Relaxed point defects in HfO2 (R-3)

Each is one defect in a periodic cell, named by the atoms that it adds and removes. Nearby atoms may have rearranged, and its site needn't be the most stable one. Unless it was free, the lattice is the bulk crystal's, which may come from another functional.

One interstitial He atom (HeHf6O12), relaxed in r2SCAN with the lattice free:
19
Lattice="4.787 -2.7638 -2.855 0 -5.5276 -5.71 4.787 2.7638 -5.71" pbc="T T T"
He 4.796 -2.746 -11.284
Hf 8.109 -3.864 -11.236
O 6.967 -2.473 -10.39
O 5.646 -6.255 -9.309
Hf 4.109 -4.846 -8.381
Hf 6.959 -2.291 -8.381
O 5.977 -4.093 -7.959
O 3.039 -3.094 -7.959
O 5.373 -1.049 -7.959
O 3.475 -6.529 -7.535
O 6.12 1.037 -6.454
O 4.219 -4.443 -6.028
O 6.555 -2.397 -6.028
O 3.615 -1.397 -6.028
Hf 2.634 -3.2 -5.607
Hf 5.484 -0.646 -5.607
O 3.947 0.765 -4.68
O 2.623 -3.019 -3.599
Hf 1.484 -1.627 -2.752
